Relaxed structures from a DFT study of W on Se's site in free-standing monolayer WSe2 (2H) under 4% biaxial tension

They can include metastable forms and reference structures, such as a clean host or a free molecule. Learned potentials proposed many of the starting structures, and made any amorphous part.

A slab (Se71W37, charge -2, net moment 2 μB), relaxed in HSE06:
108
Lattice="20.5122 0 0 -10.2561 17.7641 0 0 0 19" pbc="T T F"
Se -1.743 5.188 7.765
Se -8.346 16.623 7.766
Se 17.044 1.964 7.943
Se 15.355 4.954 7.944
Se 13.652 7.902 7.943
Se -3.439 8.001 7.907
Se 0.013 7.964 7.945
Se 11.959 10.834 7.943
Se -5.107 10.869 7.93
Se -1.681 10.901 7.943
Se -6.757 13.748 7.907
Se -3.367 13.821 7.943
Se 10.257 13.783 7.944
Se 8.512 16.741 7.942
Se -5.063 16.756 7.945
Se -0.094 1.921 8.028
Se 3.342 1.949 8
Se 6.807 1.97 7.99
Se 10.241 1.976 7.997
Se 13.667 1.985 7.99
Se 1.649 4.882 8
Se 5.066 4.9 8.01
Se 8.503 4.919 7.995
Se 11.932 4.929 7.975
Se 3.399 7.873 7.99
Se 6.801 7.867 7.995
Se 10.222 7.877 7.972
Se 5.121 10.843 7.997
Se 8.524 10.831 7.974
Se 1.73 10.879 7.978
Se 0.035 13.838 7.978
Se 3.438 13.827 7.998
Se 6.842 13.806 7.99
Se -1.68 16.785 7.978
Se 1.727 16.791 7.998
Se 5.124 16.776 8.002
W -1.849 3.291 9.417
W -10.042 17.48 9.417
W -3.44 6.04 9.503
W -0.077 5.985 9.536
W -5.14 8.917 9.547
W -6.815 11.817 9.547
W -8.456 14.727 9.503
W -6.822 17.668 9.536
W 10.265 0.001 9.608
W 13.682 0.014 9.616
W 1.587 2.891 9.642
W 5.078 2.914 9.606
W 8.518 2.949 9.61
W 11.956 2.968 9.603
W 15.39 2.986 9.572
W 3.352 5.903 9.606
W 6.792 5.896 9.612
W 10.227 5.912 9.595
W 13.653 5.939 9.563
W -1.718 8.939 9.551
W 1.71 8.908 9.59
W 5.103 8.864 9.61
W 8.523 8.863 9.595
W 11.951 8.875 9.566
W 6.838 11.833 9.603
W 10.26 11.816 9.563
W -3.398 11.856 9.56
W 0.015 11.864 9.586
W 3.423 11.852 9.608
W -5.085 14.769 9.55
W -1.685 14.808 9.586
W 1.728 14.816 9.609
W 5.142 14.805 9.616
W 8.57 14.797 9.572
W -3.397 17.753 9.59
W 6.821 17.755 9.614
W -0.63 1.612 10.736
Se 15.396 4.992 11.15
Se 10.311 13.8 11.149
Se 3.314 1.881 11.199
Se 6.802 1.95 11.22
Se 10.247 1.978 11.22
Se 13.695 2.006 11.212
Se 17.178 2.026 11.199
Se 1.575 4.892 11.199
Se 5.059 4.896 11.217
Se 8.517 4.925 11.22
Se 11.959 4.95 11.2
Se -1.773 5.077 11.16
Se -0.026 7.932 11.173
Se 3.38 7.878 11.22
Se 6.813 7.876 11.22
Se 10.246 7.891 11.199
Se 13.67 7.91 11.173
Se -3.435 7.96 11.161
Se 5.126 10.847 11.22
Se 8.556 10.844 11.2
Se 11.975 10.847 11.173
Se -5.115 10.865 11.173
Se -1.705 10.879 11.188
Se 1.708 10.87 11.214
Se -6.791 13.772 11.161
Se -3.397 13.811 11.187
Se 0.013 13.825 11.211
Se 3.433 13.821 11.228
Se 6.874 13.819 11.212
Se -8.457 16.653 11.159
Se -5.111 16.738 11.173
Se -1.699 16.771 11.214
Se 1.72 16.789 11.228
Se 5.13 16.779 11.235
Se 8.633 16.826 11.199

A slab (Se71W37, charge +2), relaxed in rev-vdW-DF2:
108
Lattice="20.6193 0 0 -10.3097 17.8569 0 0 0 19" pbc="T T F"
Se 0 1.984 7.774
Se 3.477 1.945 7.903
Se 17.143 1.945 7.904
Se 6.891 1.982 7.937
Se 10.31 1.985 7.941
Se 13.729 1.982 7.938
Se -1.704 5.015 7.904
Se 1.705 5.015 7.904
Se 5.157 4.961 7.93
Se 8.595 4.962 7.936
Se 12.025 4.962 7.937
Se 15.464 4.961 7.93
Se 6.876 7.939 7.936
Se 10.31 7.937 7.935
Se 13.744 7.939 7.936
Se -3.443 7.953 7.938
Se 0 7.989 7.93
Se 3.444 7.953 7.937
Se -5.155 10.913 7.941
Se -1.72 10.924 7.944
Se 1.721 10.924 7.945
Se 5.156 10.912 7.941
Se 8.591 10.909 7.936
Se 12.029 10.909 7.936
Se -6.862 13.875 7.937
Se -3.427 13.881 7.944
Se 0 13.889 7.947
Se 3.428 13.881 7.944
Se 6.863 13.875 7.938
Se 10.31 13.887 7.93
Se -5.109 16.839 7.93
Se 5.11 16.839 7.93
Se -8.538 16.85 7.905
Se -1.707 16.861 7.944
Se 1.708 16.861 7.945
Se 8.538 16.85 7.904
W 0 0.033 9.51
W -1.689 2.961 9.508
W 1.691 2.961 9.508
W 0 5.994 9.545
W -6.837 17.836 9.545
W 6.838 17.836 9.545
W 6.885 -0.001 9.579
W 10.31 0.004 9.584
W 13.735 -0.001 9.579
W 5.157 2.971 9.558
W 8.596 2.981 9.578
W 12.024 2.98 9.578
W 15.463 2.971 9.559
W -3.432 5.957 9.559
W 3.433 5.957 9.559
W 6.873 5.952 9.571
W 10.31 5.956 9.575
W 13.747 5.952 9.571
W -1.723 8.94 9.579
W 1.724 8.939 9.579
W 5.161 8.93 9.578
W 8.595 8.927 9.575
W 12.026 8.927 9.575
W 15.459 8.931 9.578
W -3.44 11.903 9.584
W 0 11.908 9.586
W 3.441 11.903 9.584
W 6.875 11.899 9.578
W 10.31 11.906 9.571
W 13.745 11.899 9.578
W -8.586 14.882 9.558
W -5.148 14.872 9.579
W -1.715 14.88 9.586
W 1.716 14.879 9.586
W 5.148 14.871 9.579
W 8.586 14.882 9.558
W 0.001 1.986 11.074
Se 3.419 1.966 11.175
Se 6.873 1.989 11.209
Se 10.31 1.991 11.22
Se 13.748 1.989 11.21
Se 17.201 1.966 11.175
Se -1.693 4.955 11.176
Se 1.694 4.955 11.175
Se 5.151 4.958 11.2
Se 8.591 4.966 11.213
Se 12.029 4.966 11.213
Se 15.469 4.958 11.2
Se -3.439 7.934 11.21
Se 3.44 7.934 11.21
Se 6.878 7.934 11.213
Se 10.31 7.937 11.215
Se 13.743 7.934 11.213
Se 0 7.955 11.21
Se -5.16 10.91 11.22
Se -1.721 10.917 11.223
Se 1.722 10.916 11.223
Se 5.161 10.91 11.22
Se 8.596 10.911 11.213
Se 12.024 10.911 11.213
Se -6.877 13.887 11.209
Se -3.435 13.884 11.223
Se 0 13.889 11.226
Se 3.435 13.884 11.223
Se 6.877 13.887 11.209
Se 10.31 13.893 11.2
Se -8.583 16.889 11.175
Se -5.138 16.856 11.21
Se -1.713 16.866 11.223
Se 1.714 16.866 11.223
Se 5.139 16.856 11.21
Se 8.584 16.889 11.176

A slab (Se71W37, charge +1, net moment 1 μB), relaxed in rev-vdW-DF2:
108
Lattice="20.6193 0 0 -10.3097 17.8569 0 0 0 19" pbc="T T F"
Se 3.49 1.949 7.832
Se 17.132 1.95 7.834
Se 0.001 1.984 7.845
Se -1.714 5.022 7.833
Se 1.715 5.023 7.832
Se -8.535 16.837 7.833
Se 8.536 16.837 7.833
Se 6.894 1.982 7.877
Se 10.31 1.982 7.886
Se 13.727 1.982 7.878
Se 5.162 4.964 7.873
Se 8.597 4.961 7.877
Se 12.024 4.961 7.878
Se 15.459 4.964 7.874
Se 6.876 7.94 7.877
Se 10.31 7.936 7.878
Se 13.744 7.94 7.878
Se -3.444 7.954 7.878
Se 0 7.967 7.889
Se 3.445 7.955 7.877
Se -5.152 10.914 7.887
Se -1.718 10.92 7.891
Se 1.719 10.92 7.891
Se 5.153 10.914 7.886
Se 8.59 10.908 7.877
Se 12.03 10.908 7.878
Se -6.861 13.873 7.878
Se -3.43 13.885 7.891
Se 0 13.889 7.896
Se 3.431 13.885 7.891
Se 6.862 13.873 7.878
Se 10.31 13.881 7.873
Se -5.128 16.849 7.889
Se 5.129 16.85 7.89
Se -1.711 16.861 7.891
Se 1.712 16.862 7.891
W 6.885 0.004 9.525
W 10.31 0.001 9.529
W 13.736 0.004 9.525
W 1.796 3.021 9.455
W 5.169 2.971 9.502
W 8.596 2.98 9.52
W 12.025 2.98 9.52
W 15.452 2.971 9.503
W 18.826 3.02 9.458
W -3.439 5.966 9.503
W 0.001 5.964 9.501
W 3.44 5.967 9.501
W 6.879 5.956 9.511
W 10.31 5.954 9.516
W 13.741 5.956 9.512
W -1.727 8.936 9.525
W 1.728 8.936 9.525
W 5.161 8.93 9.52
W 8.593 8.928 9.515
W 12.027 8.928 9.516
W 15.46 8.93 9.521
W -3.437 11.904 9.529
W 0 11.905 9.532
W 3.438 11.904 9.529
W 6.875 11.899 9.52
W 10.31 11.898 9.512
W 13.745 11.899 9.52
W -8.58 14.871 9.502
W -5.152 14.869 9.525
W -1.718 14.881 9.532
W 1.719 14.881 9.532
W 5.153 14.869 9.525
W 8.581 14.871 9.502
W 10.31 17.769 9.457
W -6.863 17.851 9.501
W 6.864 17.851 9.502
W 0.004 1.984 10.905
Se 3.441 1.98 11.14
Se 17.179 1.979 11.142
Se -1.716 4.966 11.142
Se 1.718 4.967 11.14
Se 5.159 4.963 11.138
Se 15.461 4.963 11.139
Se 10.31 13.884 11.138
Se -8.585 16.863 11.141
Se 8.586 16.863 11.141
Se 6.877 1.991 11.156
Se 10.31 1.99 11.161
Se 13.743 1.991 11.157
Se 8.593 4.966 11.153
Se 12.027 4.966 11.154
Se -3.444 7.936 11.157
Se 0.001 7.941 11.151
Se 3.445 7.936 11.156
Se 6.879 7.935 11.153
Se 10.31 7.936 11.153
Se 13.742 7.935 11.154
Se -5.159 10.91 11.161
Se -1.72 10.913 11.167
Se 1.721 10.913 11.167
Se 5.16 10.91 11.16
Se 8.596 10.909 11.154
Se 12.024 10.909 11.154
Se -6.877 13.882 11.157
Se -3.437 13.886 11.167
Se 0 13.889 11.168
Se 3.438 13.886 11.167
Se 6.878 13.882 11.157
Se -5.15 16.863 11.151
Se -1.716 16.867 11.167
Se 1.717 16.867 11.167
Se 5.151 16.862 11.152

A slab (Se71W37), relaxed in rev-vdW-DF2:
108
Lattice="20.6193 0 0 -10.3097 17.8569 0 0 0 19" pbc="T T F"
Se -1.76 5.218 7.743
Se -8.386 16.699 7.741
Se 17.101 1.981 7.903
Se 15.415 4.995 7.917
Se 13.715 7.944 7.928
Se -3.464 8.043 7.888
Se 0.015 8.003 7.932
Se -5.135 10.924 7.912
Se 12.019 10.881 7.928
Se -1.686 10.956 7.928
Se -6.794 13.811 7.888
Se 10.316 13.829 7.917
Se -3.382 13.894 7.928
Se -5.088 16.844 7.931
Se 8.549 16.799 7.905
Se 3.357 1.963 7.993
Se 6.843 1.98 7.978
Se 10.294 1.991 7.983
Se 13.74 2.015 7.979
Se 1.66 4.902 7.992
Se 5.09 4.923 8.002
Se 8.542 4.943 7.984
Se 11.983 4.956 7.961
Se 3.418 7.913 7.978
Se 6.833 7.903 7.984
Se 10.268 7.913 7.959
Se 1.746 10.937 7.965
Se 5.153 10.896 7.984
Se 8.565 10.877 7.962
Se 0.046 13.915 7.961
Se 3.474 13.905 7.985
Se 6.898 13.869 7.98
Se -1.682 16.876 7.965
Se 1.75 16.889 7.984
Se 5.17 16.874 7.978
Se -0.112 1.92 8.104
W 18.696 3.323 9.395
W -10.105 17.506 9.395
W -0.077 6.008 9.542
W -3.481 6.069 9.505
W -8.512 14.784 9.505
W -6.862 17.76 9.542
W 10.327 0.009 9.615
W 13.779 0.026 9.619
W 17.187 0.005 9.611
W 5.1 2.921 9.616
W 8.561 2.964 9.621
W 12.013 2.989 9.613
W 15.475 3.034 9.58
W 3.362 5.932 9.616
W 6.825 5.925 9.624
W 10.274 5.941 9.605
W 13.714 5.972 9.571
W 5.129 8.909 9.621
W 8.564 8.904 9.605
W 12.005 8.916 9.573
W -5.172 8.961 9.552
W -1.729 8.977 9.555
W 1.719 8.953 9.598
W -6.853 11.872 9.552
W -3.417 11.916 9.563
W 0.022 11.929 9.59
W 3.454 11.915 9.616
W 6.877 11.886 9.613
W 10.31 11.867 9.571
W -5.117 14.846 9.554
W -1.686 14.887 9.59
W 1.751 14.9 9.614
W 5.194 14.897 9.619
W 8.648 14.863 9.58
W -3.415 17.845 9.598
W 1.611 2.915 9.672
W -0.665 1.598 10.638
Se 3.339 1.882 11.238
Se 13.772 2.03 11.235
Se 17.27 2.035 11.229
Se 1.581 4.927 11.239
Se 5.083 4.918 11.246
Se 12.013 4.978 11.233
Se 15.463 5.036 11.184
Se -1.799 5.097 11.175
Se 10.295 7.928 11.231
Se -3.459 8.001 11.187
Se -0.029 7.972 11.199
Se 13.736 7.954 11.2
Se -5.142 10.92 11.198
Se -1.711 10.935 11.209
Se 1.722 10.93 11.24
Se 8.599 10.891 11.233
Se 12.038 10.895 11.2
Se -6.828 13.837 11.186
Se -3.413 13.883 11.209
Se 0.024 13.902 11.236
Se 6.927 13.89 11.235
Se 10.375 13.85 11.184
Se -8.51 16.726 11.176
Se -5.138 16.822 11.199
Se -1.701 16.859 11.239
Se 8.68 16.92 11.227
Se 6.838 1.957 11.251
Se 10.299 1.99 11.252
Se 8.557 4.948 11.252
Se 3.396 7.92 11.251
Se 6.845 7.913 11.252
Se 5.155 10.901 11.252
Se 3.469 13.903 11.25
Se 1.746 16.886 11.25
Se 5.182 16.881 11.259

A slab (Se71W37, charge -1, net moment 1 μB), relaxed in rev-vdW-DF2:
108
Lattice="20.6193 0 0 -10.3097 17.8569 0 0 0 19" pbc="T T F"
Se -1.758 5.221 7.743
Se -8.382 16.699 7.741
Se 17.111 1.981 7.908
Se 15.424 4.987 7.926
Se 13.719 7.943 7.93
Se -3.46 8.047 7.891
Se 0.015 8.007 7.935
Se -5.133 10.925 7.917
Se 12.02 10.886 7.93
Se -1.686 10.958 7.931
Se -6.789 13.812 7.891
Se 10.313 13.841 7.926
Se -3.38 13.893 7.93
Se -5.085 16.842 7.935
Se 8.554 16.807 7.91
Se 3.353 1.958 8
Se 6.843 1.977 7.98
Se 10.293 1.988 7.987
Se 13.739 2.007 7.982
Se 1.655 4.901 8
Se 5.088 4.922 8.004
Se 8.542 4.941 7.987
Se 11.987 4.954 7.964
Se 3.416 7.914 7.981
Se 6.832 7.904 7.987
Se 10.27 7.914 7.963
Se 1.744 10.938 7.968
Se 5.15 10.897 7.987
Se 8.565 10.881 7.964
Se 0.043 13.913 7.965
Se 3.467 13.902 7.987
Se 6.891 13.873 7.982
Se -1.683 16.873 7.968
Se 1.744 16.884 7.986
Se 5.159 16.867 7.977
Se -0.114 1.919 8.083
W -1.909 3.326 9.402
W -10.095 17.518 9.402
W -0.083 6.014 9.544
W -3.469 6.074 9.506
W -8.501 14.792 9.505
W -6.861 17.752 9.543
W 10.325 0.005 9.617
W 13.771 0.017 9.62
W 5.104 2.921 9.617
W 8.561 2.961 9.622
W 12.014 2.986 9.613
W 15.476 3.016 9.582
W 3.364 5.935 9.618
W 6.823 5.924 9.624
W 10.276 5.941 9.605
W 13.716 5.97 9.571
W 5.127 8.91 9.622
W 8.564 8.905 9.605
W 12.009 8.918 9.574
W -5.17 8.962 9.554
W -1.729 8.983 9.557
W 1.719 8.956 9.6
W -6.852 11.875 9.553
W -3.414 11.917 9.566
W 0.02 11.929 9.593
W 3.449 11.915 9.617
W 6.875 11.889 9.614
W 10.31 11.871 9.571
W -5.111 14.844 9.557
W -1.687 14.885 9.593
W 1.747 14.897 9.616
W 5.183 14.895 9.62
W 8.633 14.872 9.582
W -3.412 17.844 9.6
W 6.864 17.854 9.605
W 1.597 2.907 9.675
W -0.649 1.607 10.659
Se 3.334 1.881 11.233
Se 13.77 2.021 11.235
Se 17.269 2.035 11.218
Se 1.578 4.924 11.235
Se 5.081 4.917 11.246
Se 8.557 4.947 11.25
Se 12.016 4.976 11.231
Se 15.47 5.029 11.178
Se -1.795 5.1 11.181
Se 10.297 7.929 11.228
Se -3.456 8.002 11.188
Se -0.028 7.975 11.2
Se 13.739 7.952 11.2
Se -5.141 10.92 11.198
Se -1.711 10.937 11.212
Se 1.72 10.931 11.241
Se 8.599 10.895 11.231
Se 12.038 10.899 11.2
Se -6.825 13.838 11.187
Se -3.411 13.882 11.212
Se 0.022 13.901 11.238
Se 6.918 13.892 11.235
Se 10.372 13.86 11.178
Se -8.506 16.727 11.182
Se -5.135 16.821 11.2
Se -1.702 16.857 11.241
Se 8.68 16.919 11.217
Se 6.839 1.956 11.252
Se 10.3 1.988 11.251
Se 3.395 7.921 11.252
Se 6.845 7.914 11.25
Se 5.154 10.903 11.251
Se 3.463 13.9 11.252
Se 1.741 16.882 11.252
Se 5.176 16.878 11.259

A slab (Se71W37, charge -2), relaxed in rev-vdW-DF2:
108
Lattice="20.6193 0 0 -10.3097 17.8569 0 0 0 19" pbc="T T F"
Se -1.757 5.24 7.739
Se -8.368 16.691 7.739
Se 17.117 1.977 7.911
Se 15.432 4.98 7.942
Se 13.722 7.944 7.94
Se 0.015 8.015 7.947
Se -3.459 8.056 7.899
Se -5.13 10.927 7.927
Se 12.022 10.888 7.94
Se -1.686 10.962 7.939
Se -6.78 13.809 7.898
Se -3.377 13.892 7.939
Se 10.311 13.851 7.942
Se -5.079 16.839 7.946
Se 8.552 16.811 7.911
Se 3.353 1.956 8.025
Se 6.846 1.975 7.991
Se 10.295 1.987 7.999
Se 13.736 2 7.988
Se 1.652 4.903 8.025
Se 5.089 4.923 8.017
Se 8.545 4.942 7.999
Se 11.99 4.954 7.975
Se 3.415 7.917 7.991
Se 6.834 7.905 7.999
Se 10.273 7.915 7.973
Se 1.742 10.94 7.978
Se 5.15 10.899 7.998
Se 8.567 10.883 7.974
Se 0.04 13.912 7.975
Se 3.458 13.897 7.993
Se 6.881 13.872 7.988
Se -1.683 16.872 7.978
Se 1.736 16.879 7.993
Se 5.141 16.857 7.984
Se -0.112 1.92 8.096
W -1.908 3.35 9.397
W -10.08 17.506 9.396
W -3.457 6.085 9.51
W -8.486 14.797 9.509
W 10.324 0.001 9.626
W 13.76 0.011 9.625
W 5.116 2.923 9.63
W 8.563 2.96 9.631
W 12.019 2.984 9.621
W 15.476 2.994 9.586
W 3.371 5.945 9.63
W 6.824 5.924 9.633
W 10.279 5.942 9.614
W -0.094 6.024 9.552
W 13.721 5.97 9.577
W 5.127 8.912 9.631
W 8.567 8.907 9.614
W 12.012 8.919 9.582
W -5.168 8.964 9.561
W -1.73 8.991 9.565
W 1.722 8.96 9.609
W -6.849 11.875 9.561
W -3.412 11.918 9.574
W 0.018 11.929 9.602
W 3.444 11.916 9.626
W 6.875 11.893 9.621
W 10.313 11.873 9.577
W -5.106 14.839 9.565
W -1.688 14.884 9.602
W 1.742 14.894 9.624
W 5.171 14.887 9.625
W 8.613 14.882 9.586
W -6.859 17.74 9.551
W -3.408 17.844 9.609
W 6.853 17.845 9.595
W 1.589 2.902 9.705
W -0.625 1.623 10.632
Se 3.343 1.875 11.239
Se 13.77 2.013 11.241
Se 17.285 2.023 11.202
Se 1.578 4.934 11.239
Se 12.022 4.976 11.236
Se 15.479 5.019 11.171
Se -1.795 5.108 11.19
Se 10.3 7.931 11.234
Se -3.455 8.007 11.194
Se -0.03 7.982 11.206
Se 13.742 7.951 11.205
Se -5.14 10.921 11.204
Se -1.711 10.94 11.221
Se 1.719 10.933 11.249
Se 8.602 10.899 11.235
Se 12.039 10.902 11.205
Se -6.821 13.838 11.194
Se -3.409 13.881 11.221
Se 0.02 13.9 11.245
Se 6.91 13.895 11.241
Se 10.368 13.871 11.171
Se -8.502 16.724 11.19
Se -5.131 16.816 11.206
Se -1.701 16.855 11.249
Se 8.677 16.934 11.201
Se 6.845 1.954 11.261
Se 10.303 1.987 11.256
Se 5.082 4.918 11.255
Se 8.56 4.948 11.256
Se 3.397 7.927 11.261
Se 6.847 7.915 11.256
Se 5.154 10.906 11.256
Se 3.457 13.898 11.259
Se 1.737 16.878 11.259
Se 5.168 16.872 11.253
